Relaxed point defects in Cd3ZnS4 (P-43m)

Each is one defect in a periodic cell, named by the atoms that it adds and removes. Nearby atoms may have rearranged, and its site needn't be the most stable one. Unless it was free, the lattice is the bulk crystal's, which may come from another functional.

Cd in place of one S atom (Cd19S23Zn6, charge -3, atomic moments summing to 0.5 μB), loosely relaxed in r2SCAN:
48
Lattice="-5.753 -5.753 5.753 -5.753 5.753 5.753 -5.753 0 -11.5061" pbc="T T T"
Cd -8.442 0.074 -8.696
S -6.877 1.506 -7.345
Zn -5.679 0.09 -5.931
Cd -8.499 2.762 -5.836
Cd -8.964 -2.431 -5.344
Cd -10.146 -4.681 -4.572
S -4.325 1.384 -4.499
S -6.994 -1.097 -4.387
S -10.163 1.408 -4.413
Cd -11.001 -2.556 -3.182
Cd -5.904 -2.855 -2.926
Cd -2.914 0.007 -2.939
Cd -8.636 0.103 -2.859
Cd -11.625 2.74 -2.775
Cd -14.384 0.05 -2.673
S -4.425 -1.399 -1.423
S -7.06 1.383 -1.317
S -10.165 4.235 -1.302
S -10.129 -1.132 -1.217
S -13.06 1.488 -1.088
Cd -8.602 -2.816 -0.085
Zn -5.723 -0.05 -0.034
Zn -11.664 0.049 0.104
Cd -8.678 2.776 0.058
S -4.301 1.292 1.235
S -12.834 -1.487 1.416
S -7.082 -1.351 1.372
S -7.139 4.318 1.359
S -10.208 1.337 1.465
Cd -5.752 2.694 2.721
Cd -11.409 -2.935 2.865
Cd -8.669 -0.068 2.883
Cd -5.739 -2.854 2.989
Cd -14.382 0.013 2.983
S -4.389 4.116 4.239
S -7.156 -4.473 4.337
S -4.416 -1.107 4.266
S -7.205 1.39 4.337
S -10.131 -1.402 4.455
S -12.764 1.349 4.501
Zn -5.835 5.395 5.61
Zn -5.809 0.095 5.722
Cd -8.814 2.758 5.748
Cd -8.485 -2.862 5.774
Zn -11.486 -0.043 5.84
S -7.17 -1.185 7.133
S -7.232 4.164 7.077
S -10.201 1.3 7.249

Zn in place of one S atom (Cd18S23Zn7, charge +2), loosely relaxed in r2SCAN:
48
Lattice="-5.753 -5.753 5.753 -5.753 5.753 5.753 -5.753 0 -11.5061" pbc="T T T"
S -7.031 -1.282 -10.05
Zn -5.421 0.288 -9.139
S -7.128 1.335 -7.129
Cd -8.341 -2.609 -5.969
Zn -11.521 -0.017 -5.729
Zn -5.765 0.039 -5.689
Cd -8.615 2.897 -5.712
S -12.779 -1.441 -4.364
S -10.106 1.315 -4.425
S -4.43 1.438 -4.413
S -7.065 -1.336 -4.304
Cd -11.325 -2.899 -2.88
Cd -2.955 0.032 -2.948
Cd -11.441 2.705 -2.854
Cd -8.625 0.019 -2.823
S -7.104 1.388 -1.36
S -10.213 4.422 -1.388
S -10.144 -1.339 -1.328
S -4.355 -1.327 -1.332
S -12.896 1.303 -1.335
Cd -8.606 -2.825 0.035
Zn -5.772 0.001 -0.011
Cd -8.612 2.886 0
Zn -11.49 -0.005 0.058
S -4.409 1.376 1.318
S -12.927 -1.287 1.393
S -7.093 -1.326 1.388
S -10.129 1.381 1.357
S -7.136 4.428 1.354
Cd -5.755 -2.909 2.819
Cd -5.797 2.852 2.811
Cd -11.522 -2.818 2.897
Cd -8.619 0.027 2.894
Cd -14.334 0.146 2.924
Cd -3.045 0.06 2.919
Cd -11.434 2.862 2.921
S -7.164 -4.372 4.345
S -4.37 4.343 4.343
S -4.437 -1.425 4.423
S -10.132 -1.333 4.402
S -12.837 1.412 4.443
S -7.082 1.378 4.429
Zn -6.063 5.446 5.325
Cd -8.68 2.825 5.711
Cd -8.634 -2.845 5.769
Zn -11.494 -0.007 5.758
S -10.112 1.334 7.131
Cd -8.592 -0.054 8.575

Zn in place of one S atom (Cd18S23Zn7, charge +4), relaxed in r2SCAN:
48
Lattice="-5.753 -5.753 5.753 -5.753 5.753 5.753 -5.753 0 -11.5061" pbc="T T T"
S -7.06 -1.322 -10.088
Zn -5.993 -0.219 -8.446
S -7.087 1.318 -7.197
Cd -8.294 -2.56 -6.052
Cd -8.764 2.991 -5.656
Zn -5.669 0.075 -5.562
S -10.063 1.249 -4.492
S -7.027 -1.323 -4.361
Cd -8.567 0.017 -2.874
Cd -2.873 0.03 -2.921
Cd -11.448 2.541 -2.933
Cd -11.795 -2.415 -2.551
S -10.18 4.439 -1.478
S -4.331 -1.292 -1.353
S -7.067 1.395 -1.436
S -10.06 -1.267 -1.303
S -12.888 1.287 -1.332
Zn -5.774 0.004 -0.061
Cd -8.551 -2.816 0.012
Zn -11.412 0.066 0.058
Cd -8.475 2.74 0.101
S -10.063 -4.308 1.338
S -12.809 -1.389 1.276
S -7.086 -1.287 1.35
S -4.46 1.431 1.252
S -7.129 4.459 1.297
S -10.117 1.414 1.383
Cd -5.805 -2.873 2.799
Cd -3.235 0.035 2.814
Cd -5.807 2.897 2.777
Cd -11.405 -2.856 2.875
Cd -8.592 0.023 2.881
Cd -11.404 2.927 2.904
Cd -13.885 -0.297 3.19
S -7.132 -4.343 4.37
S -4.45 -1.435 4.411
S -10.132 -1.295 4.373
S -7.064 1.406 4.383
S -12.768 1.456 4.435
Zn -6.096 5.435 5.311
Cd -8.757 2.749 5.605
Cd -8.668 -2.844 5.707
Zn -5.783 -0.004 5.707
Zn -11.444 0.025 5.763
S -7.131 -1.348 7.058
S -10.151 1.391 7.129
Cd -8.654 0.039 8.552
S -10.135 -1.368 10.063

Zn in place of one S atom (Cd18S23Zn7, charge -2), relaxed in r2SCAN:
48
Lattice="-5.753 -5.753 5.753 -5.753 5.753 5.753 -5.753 0 -11.5061" pbc="T T T"
Cd -8.647 -0.075 -8.577
S -10.02 -1.502 -6.978
S -7.331 1.35 -6.948
Zn -5.777 0.004 -5.833
Zn -11.446 -0.129 -5.707
Cd -8.697 3.028 -5.65
Cd -8.366 -3.291 -5.5
Zn -10.575 -4.292 -4.708
S -4.489 1.461 -4.478
S -7.017 -1.337 -4.392
S -10.151 1.36 -4.389
S -12.72 -1.506 -4.293
Cd -3.057 -0.047 -3.076
Cd -14.274 -0.089 -2.864
Cd -8.63 -0.038 -2.919
Cd -11.427 3.019 -2.939
Cd -5.745 -2.877 -2.844
Cd -11.243 -3.233 -2.522
S -12.666 1.338 -1.516
S -10.061 4.589 -1.497
S -7.111 1.368 -1.391
S -4.359 -1.377 -1.344
S -10.085 -1.293 -1.244
Zn -0.228 0.003 -0.297
Cd -8.717 2.926 -0.148
Zn -11.518 0.009 0.039
Zn -5.729 0.02 -0.033
Cd -8.551 -2.822 0.069
S -1.437 -1.38 1.281
S -4.344 1.319 1.335
S -7.154 4.3 1.345
S -7.019 -1.315 1.419
S -10.115 1.403 1.369
S -12.984 -1.162 1.456
Cd -11.599 -2.775 2.827
Cd -14.497 0.872 2.751
Cd -5.774 2.751 2.841
Cd -8.642 -0.007 2.884
Cd -5.661 -2.881 2.954
S -7.342 -4.383 4.118
S -4.469 4.343 4.287
S -10.126 -1.398 4.419
S -7.088 1.267 4.437
S -12.748 1.395 4.545
Cd -8.525 -2.888 5.794
Zn -11.48 -0.084 5.822
Cd -8.652 2.769 5.78
S -10.125 1.273 7.183

Zn in place of one S atom (Cd18S23Zn7, charge -4), relaxed in r2SCAN:
48
Lattice="-5.753 -5.753 5.753 -5.753 5.753 5.753 -5.753 0 -11.5061" pbc="T T T"
Cd -8.464 0.082 -8.685
S -6.991 1.462 -7.201
Zn -5.707 0.063 -5.872
Cd -8.522 2.824 -5.76
Zn -11.467 5.422 -5.751
Cd -8.825 -2.686 -5.45
Zn -10.338 -4.447 -4.679
S -4.339 1.383 -4.463
S -7.004 -1.17 -4.373
S -10.151 1.396 -4.406
Cd -11.076 -2.751 -3.05
Cd -5.895 -2.887 -2.894
Cd -8.646 0.047 -2.882
Cd -2.896 0.009 -2.92
Cd -11.539 2.807 -2.802
Cd -14.398 0.075 -2.703
S -4.418 -1.408 -1.405
S -7.067 1.368 -1.338
S -10.126 4.33 -1.328
S -10.094 -1.182 -1.213
S -12.902 1.439 -1.21
Cd -8.576 -2.863 -0.075
Zn -5.727 -0.044 -0.029
Cd -8.678 2.81 0.002
Zn -11.594 0.038 0.091
S -4.311 1.316 1.23
S -12.854 -1.389 1.44
S -7.067 -1.37 1.377
S -7.135 4.312 1.356
S -10.165 1.362 1.457
Cd -14.617 0.212 2.722
Cd -5.739 2.715 2.75
Cd -11.449 -2.895 2.854
Cd -8.655 -0.074 2.874
Cd -5.722 -2.854 3.047
S -4.395 -1.109 4.289
S -7.197 1.382 4.339
S -4.385 4.151 4.262
S -7.14 -4.489 4.363
S -12.844 1.283 4.421
S -10.115 -1.407 4.453
Zn -5.795 0.067 5.731
Cd -8.437 -2.855 5.791
Zn -11.521 -0.043 5.788
Cd -8.792 2.747 5.769
S -7.235 4.176 7.092
S -7.156 -1.173 7.156
S -10.252 1.309 7.219

Zn in place of one S atom (Cd18S23Zn7, charge +3, atomic moments summing to 0.5 μB), relaxed in r2SCAN:
48
Lattice="-5.753 -5.753 5.753 -5.753 5.753 5.753 -5.753 0 -11.5061" pbc="T T T"
S -7.01 -1.254 -10.035
Zn -5.611 0.186 -8.722
S -7.137 1.272 -7.137
Cd -8.309 -2.573 -6.027
Cd -8.679 2.928 -5.714
Zn -5.739 0.036 -5.591
S -10.084 1.293 -4.452
S -12.831 -1.406 -4.415
S -4.381 1.435 -4.413
S -7.061 -1.349 -4.306
Cd -2.915 0.033 -2.93
Cd -11.465 2.652 -2.914
Cd -11.547 -2.741 -2.765
Cd -8.616 0.014 -2.837
S -7.093 1.393 -1.402
S -10.237 4.435 -1.427
S -10.121 -1.329 -1.327
S -4.343 -1.312 -1.339
S -12.89 1.301 -1.348
Cd -8.586 -2.819 0.027
Zn -11.452 0.033 0.033
Zn -5.779 0.004 -0.037
Cd -8.548 2.831 0.037
S -12.874 -1.332 1.32
S -10.121 1.397 1.35
S -4.437 1.402 1.284
S -7.135 4.444 1.327
S -7.09 -1.31 1.37
Cd -5.775 -2.903 2.801
Cd -5.803 2.874 2.797
Cd -11.476 -2.832 2.879
Cd -8.602 0.033 2.883
Cd -3.135 0.029 2.854
Cd -11.407 2.879 2.918
Cd -14.124 -0.109 3.068
S -7.142 -4.361 4.357
S -4.452 -1.432 4.412
S -10.137 -1.31 4.377
S -12.809 1.433 4.442
S -7.072 1.393 4.415
Zn -6.064 5.449 5.342
Cd -8.658 -2.847 5.722
Zn -5.766 -0.01 5.749
Cd -8.688 2.818 5.68
Zn -11.472 0.006 5.758
S -10.118 1.36 7.116
Cd -8.616 -0.018 8.559
S -10.129 -1.387 10.078

Zn in place of one S atom (Cd18S23Zn7, charge -1, atomic moments summing to 0.5 μB), relaxed in r2SCAN:
48
Lattice="-5.753 -5.753 5.753 -5.753 5.753 5.753 -5.753 0 -11.5061" pbc="T T T"
Cd -8.641 -0.084 -8.597
S -7.234 1.375 -7.056
S -10.029 -1.503 -6.976
Zn -5.761 0.023 -5.844
Zn -11.448 -0.116 -5.7
Cd -8.669 2.979 -5.69
Cd -8.416 -3.093 -5.511
Zn -10.575 -4.361 -4.758
S -4.506 1.475 -4.477
S -7 -1.313 -4.368
S -10.136 1.353 -4.384
S -12.705 -1.527 -4.291
Cd -3.071 -0.037 -3.073
Cd -14.286 -0.105 -2.857
Cd -8.607 -0.003 -2.892
Cd -11.458 2.963 -2.919
Cd -11.222 -3.065 -2.594
S -10.081 4.573 -1.51
S -12.758 1.355 -1.428
S -7.1 1.387 -1.379
S -4.362 -1.374 -1.339
S -10.065 -1.271 -1.226
Zn -0.262 -0.069 -0.317
Cd -8.697 2.939 -0.133
Zn -5.732 0.014 -0.025
Cd -8.538 -2.835 0.085
Zn -11.52 0.03 0.064
S -4.347 1.312 1.348
S -7.014 -1.326 1.425
S -13.009 -1.157 1.442
S -10.109 1.41 1.368
S -7.158 4.318 1.354
Cd -11.596 -2.753 2.845
Cd -14.504 0.725 2.781
Cd -5.788 2.75 2.835
Cd -5.671 -2.909 2.942
Cd -8.631 -0.008 2.882
Cd -11.482 2.865 2.929
S -7.341 -4.396 4.13
S -4.456 4.314 4.291
S -10.12 -1.387 4.422
S -7.079 1.259 4.444
S -12.762 1.381 4.532
Cd -8.548 -2.902 5.784
Zn -11.48 -0.083 5.825
Cd -8.658 2.762 5.763
S -7.185 4.342 7.046
S -10.11 1.264 7.183

Zn in place of one S atom (Cd18S23Zn7, charge -3, atomic moments summing to 0.5 μB), relaxed in r2SCAN:
48
Lattice="-5.753 -5.753 5.753 -5.753 5.753 5.753 -5.753 0 -11.5061" pbc="T T T"
Cd -8.448 0.076 -8.687
S -6.918 1.49 -7.282
Zn -5.717 0.063 -5.883
Cd -8.514 2.809 -5.809
Cd -8.992 -2.577 -5.407
Zn -10.137 -4.658 -4.585
S -4.356 1.384 -4.468
S -12.861 -1.251 -4.36
S -7.051 -1.169 -4.398
S -10.16 1.406 -4.413
Cd -10.939 -2.727 -3.156
Cd -5.9 -2.868 -2.918
Cd -2.916 0.002 -2.933
Cd -8.648 0.073 -2.867
Cd -11.603 2.787 -2.801
Cd -14.349 0.018 -2.725
S -4.428 -1.4 -1.416
S -7.072 1.375 -1.331
S -10.171 4.254 -1.282
S -10.138 -1.174 -1.236
S -13.018 1.473 -1.158
Cd -8.613 -2.832 -0.066
Zn -5.728 -0.042 -0.03
Zn -11.655 0.038 0.078
Cd -8.669 2.786 0.051
S -4.312 1.304 1.246
S -12.879 -1.416 1.437
S -7.088 -1.355 1.372
S -7.13 4.327 1.362
S -10.203 1.336 1.451
Cd -5.747 2.713 2.752
Cd -11.455 -2.894 2.856
Cd -8.665 -0.057 2.886
Cd -5.729 -2.859 2.976
Cd -14.527 0.124 2.956
S -4.383 4.157 4.247
S -7.154 -4.46 4.328
S -4.408 -1.126 4.261
S -7.195 1.382 4.355
S -10.129 -1.4 4.453
S -12.791 1.338 4.491
Zn -5.733 5.527 5.649
Zn -5.795 0.064 5.73
Cd -8.485 -2.861 5.777
Zn -11.483 -0.029 5.829
Cd -8.768 2.798 5.765
S -7.185 4.233 7.06
S -10.175 1.311 7.229

One interstitial Zn atom (Cd36S48Zn13, charge +2), relaxed in r2SCAN:
97
Lattice="5.753 11.5061 5.753 5.753 5.753 -11.5061 -5.753 11.5061 -5.753" pbc="T T T"
Cd 2.866 17.241 -14.139
S 4.36 12.859 -12.851
S 1.31 15.84 -12.809
S 4.425 18.643 -12.82
Zn 5.739 11.523 -11.496
Cd 2.862 14.346 -11.451
Zn -0.024 17.242 -11.469
Zn 5.753 17.239 -11.474
Cd 2.862 20.131 -11.46
Zn 5.737 22.97 -11.497
S 4.411 10.115 -10.164
S 1.331 12.821 -10.114
S -1.406 15.897 -10.132
S 4.382 15.882 -10.143
S 1.346 18.593 -10.14
S 4.386 21.641 -10.131
S 7.073 24.32 -10.105
Cd 0.038 14.436 -8.678
Cd 5.723 8.678 -8.57
Cd 2.913 11.491 -8.638
Cd 8.631 11.557 -8.607
Cd 5.752 14.375 -8.633
Cd 2.864 17.238 -8.625
Cd 8.603 17.245 -8.634
Cd 0.002 20.127 -8.628
Cd 5.747 20.113 -8.633
Cd 2.865 23.002 -8.625
Cd 8.63 22.973 -8.612
Cd 5.722 25.865 -8.618
S 4.415 7.079 -7.132
S 1.391 10.116 -7.131
S 7.147 10.144 -7.113
S -1.424 12.816 -7.066
S 4.411 12.841 -7.122
S 1.343 15.876 -7.092
S 7.107 15.885 -7.119
S 4.398 18.582 -7.129
S 1.355 21.64 -7.112
S 7.11 21.63 -7.114
S 4.383 24.35 -7.1
Cd 2.917 8.61 -5.761
Zn 5.762 11.49 -5.756
Cd 2.909 14.366 -5.773
Cd 8.597 14.369 -5.754
Cd -2.875 14.62 -5.754
Zn 5.753 17.238 -5.763
Zn 11.353 17.25 -5.751
Zn 0.008 17.281 -5.756
Cd 2.884 20.106 -5.807
Cd 8.612 20.124 -5.756
Zn 5.76 22.995 -5.778
Zn -2.867 11.494 -5.747
Zn 0.167 11.49 -5.749
S 1.337 7.133 -4.426
S 4.408 10.129 -4.404
S -1.427 10.17 -4.427
S -4.319 12.818 -4.433
S 7.109 12.844 -4.397
S 1.385 12.871 -4.381
S 4.406 15.874 -4.408
S 10.127 15.873 -4.381
S 1.39 18.614 -4.402
S 7.114 18.597 -4.41
S 4.429 21.596 -4.435
S -1.323 15.944 -4.347
Cd 2.883 23.004 -3.11
Cd 2.866 5.81 -2.889
Cd 2.905 11.484 -2.882
Cd 0.02 14.379 -2.865
Cd 5.752 14.36 -2.882
Cd 2.881 17.212 -2.905
Cd 8.608 17.255 -2.881
Cd -0.039 20.076 -2.936
Cd 5.781 20.113 -2.889
Cd 0.043 8.566 -2.81
S 1.319 4.439 -1.403
S 4.39 7.116 -1.351
S 1.348 10.155 -1.37
S 4.389 12.851 -1.364
S 1.367 15.9 -1.356
S 7.111 15.889 -1.372
S 4.436 18.562 -1.403
S -1.333 18.636 -1.332
S 1.437 21.682 -1.318
Cd 2.873 8.641 0
Zn 5.739 11.486 -0.025
Cd 2.875 14.367 -0.007
Cd 8.626 14.385 -0.031
Zn 5.761 17.216 0.001
Cd 2.879 19.885 -0.003
S 7.071 12.889 1.319
S 1.36 7.112 1.351
S 4.401 10.149 1.372
S 1.362 12.854 1.355
S 4.381 15.895 1.353
Cd 5.731 14.384 2.865
S 4.379 12.866 4.375

One Zn vacancy (Cd36S48Zn11, charge -2), relaxed in r2SCAN:
95
Lattice="5.753 11.5061 5.753 5.753 5.753 -11.5061 -5.753 11.5061 -5.753" pbc="T T T"
S 1.366 15.896 -12.871
Zn 5.754 11.469 -11.503
Cd 2.869 14.383 -11.524
Zn 0.004 17.259 -11.533
Zn 5.75 17.253 -11.507
Cd 2.88 20.144 -11.524
S -1.353 15.906 -10.155
S 1.363 18.623 -10.152
S 4.384 10.141 -10.136
S 1.36 12.867 -10.148
S 4.395 15.887 -10.145
S 4.391 21.655 -10.143
Cd 5.814 8.584 -8.675
Cd 5.694 25.933 -8.681
Cd 2.876 11.494 -8.636
Cd -0.017 14.372 -8.63
Cd 5.773 14.382 -8.618
Cd 2.887 17.271 -8.635
Cd 0.007 20.142 -8.63
Cd 5.773 20.14 -8.63
Cd 2.881 23.038 -8.63
S 4.39 7.118 -7.114
S 1.35 10.152 -7.105
S 7.1 10.159 -7.103
S -1.362 12.871 -7.115
S 4.384 12.866 -7.109
S 1.364 15.9 -7.127
S 7.117 15.894 -7.116
S 4.401 18.621 -7.113
S 1.364 21.654 -7.113
S 7.112 21.661 -7.107
S 4.403 24.369 -7.103
Cd 2.876 8.619 -5.77
Zn 5.746 11.503 -5.751
Zn 0.001 17.255 -5.758
Zn 5.778 17.256 -5.752
Cd 8.676 20.086 -5.814
Zn 5.755 23.007 -5.762
Zn -0.028 11.506 -5.748
Cd -2.923 14.337 -5.692
Cd 2.875 14.39 -5.746
Cd 8.678 14.424 -5.692
Cd 2.886 20.145 -5.735
S 1.357 7.114 -4.392
S -1.366 10.143 -4.386
S 4.378 10.147 -4.388
S -4.426 12.841 -4.424
S 1.354 12.87 -4.39
S 7.092 12.859 -4.398
S -1.351 15.911 -4.405
S 4.394 15.902 -4.389
S 10.17 15.923 -4.42
S 1.355 18.611 -4.414
S 7.113 18.624 -4.391
S 4.406 21.666 -4.396
Cd 2.869 5.741 -2.876
Cd -0.019 8.631 -2.883
Cd 2.871 11.517 -2.865
Cd -2.928 11.572 -2.927
Cd -0.018 14.391 -2.872
Cd 5.772 14.392 -2.867
Cd 8.675 17.204 -2.927
Cd -2.869 17.259 -2.868
Cd 2.876 17.285 -2.872
Cd 5.75 20.13 -2.884
Cd 0.061 20.178 -2.828
Cd 2.826 22.957 -2.831
S 1.368 4.389 -1.368
S -1.352 7.1 -1.351
S 4.396 7.113 -1.368
S 1.36 10.135 -1.356
S -1.352 12.855 -1.352
S 4.394 12.868 -1.352
S 1.362 15.903 -1.362
S -1.364 18.618 -1.364
S 4.403 18.616 -1.35
S 7.109 15.913 -1.346
S 1.332 21.677 -1.336
Cd 2.826 20.18 -0.059
Cd 2.888 8.629 0.02
Zn 5.754 11.503 0.025
Cd 2.876 14.387 0.02
Cd 8.623 14.377 -0.004
Zn -0.002 17.277 -0.001
Zn 5.744 17.255 0.002
S 1.356 7.101 1.356
S 4.39 10.141 1.364
S 1.351 12.851 1.351
S 7.116 12.871 1.36
S 4.398 15.908 1.359
S 1.361 18.619 1.361
Cd 2.929 11.572 2.928
Cd 5.693 14.333 2.922
Cd 2.869 17.262 2.869
S 4.429 12.834 4.428

One Cd vacancy (Cd35S48Zn12, charge -2), relaxed in r2SCAN:
95
Lattice="5.753 11.5061 5.753 5.753 5.753 -11.5061 -5.753 11.5061 -5.753" pbc="T T T"
S 1.21 18.698 -15.828
Cd 2.871 11.511 -14.366
Cd 0.001 14.408 -14.383
Cd 2.756 17.347 -14.446
S 1.366 15.892 -12.854
S 4.337 18.622 -12.865
S 4.36 24.339 -12.885
Zn -0.05 17.297 -11.55
Cd 2.754 20.2 -11.597
Zn 0.032 11.504 -11.497
Zn 5.696 11.46 -11.46
Cd 2.871 14.37 -11.51
Zn 5.707 17.279 -11.516
Zn 5.723 23.011 -11.503
Cd 3.001 8.694 -11.413
S 7.094 18.625 -10.154
S 4.372 21.628 -10.163
S 7.104 24.364 -10.151
S 4.55 10.068 -10.061
S 1.385 12.841 -10.117
S -1.343 15.884 -10.133
S 4.387 15.896 -10.138
S 1.364 18.608 -10.144
Cd 2.999 11.42 -8.685
Cd 3.006 5.844 -8.567
Cd 0.058 8.634 -8.622
Cd 8.501 11.418 -8.573
Cd -2.871 11.511 -8.615
Cd 0.006 14.357 -8.613
Cd 5.748 14.358 -8.623
Cd 2.874 17.274 -8.623
Cd 8.617 17.278 -8.62
Cd 5.748 20.154 -8.62
Cd 2.889 23.018 -8.64
S 4.552 7.19 -7.183
S 6.954 10.063 -7.197
S 1.404 10.154 -7.105
S -1.376 12.874 -7.085
S 4.392 12.867 -7.088
S 1.352 15.907 -7.1
S 7.11 15.896 -7.107
S 4.405 18.62 -7.091
S 7.135 21.63 -7.091
S 1.363 21.657 -7.113
S 4.409 24.364 -7.107
Cd 2.885 2.889 -5.757
Cd 2.998 8.573 -5.843
Zn 0.001 11.484 -5.767
Zn 5.817 11.455 -5.797
Zn 0.027 5.768 -5.742
Cd -2.876 8.643 -5.748
Zn -5.694 11.552 -5.709
Cd -2.994 14.321 -5.675
Cd 2.877 14.382 -5.749
Cd 8.636 14.374 -5.744
Zn -0.038 17.246 -5.739
Zn 5.793 17.278 -5.723
Cd 2.88 20.145 -5.741
S 1.383 7.147 -4.413
S -1.383 10.174 -4.382
S 4.389 10.166 -4.386
S 1.337 12.878 -4.389
S 7.108 12.873 -4.379
S -1.416 15.905 -4.397
S 4.397 15.916 -4.383
S 10.147 15.896 -4.41
S 1.348 18.616 -4.396
S 7.168 18.622 -4.386
S 4.409 21.651 -4.381
Cd 0.004 2.879 -2.852
Cd 2.873 5.752 -2.892
Cd -0.004 8.648 -2.898
Cd 5.755 8.635 -2.905
Cd 2.869 11.516 -2.887
Cd -0.066 14.385 -2.88
Cd 5.777 14.409 -2.862
Cd 2.872 17.273 -2.862
Cd -0.031 20.119 -2.868
S 1.364 4.412 -1.367
S -1.347 7.122 -1.371
S 4.394 7.121 -1.367
S 1.344 10.168 -1.357
S 4.396 12.877 -1.357
S 1.339 15.898 -1.366
S 7.142 15.932 -1.367
S 4.406 18.628 -1.356
S 1.349 21.636 -1.376
Cd 2.86 8.629 -0.006
Zn 5.748 11.504 0.003
Cd 2.869 14.396 0.002
S 1.356 7.12 1.347
S 4.381 10.151 1.358
S 7.115 12.867 1.356
S 4.398 15.908 1.36
S 4.392 12.855 4.389
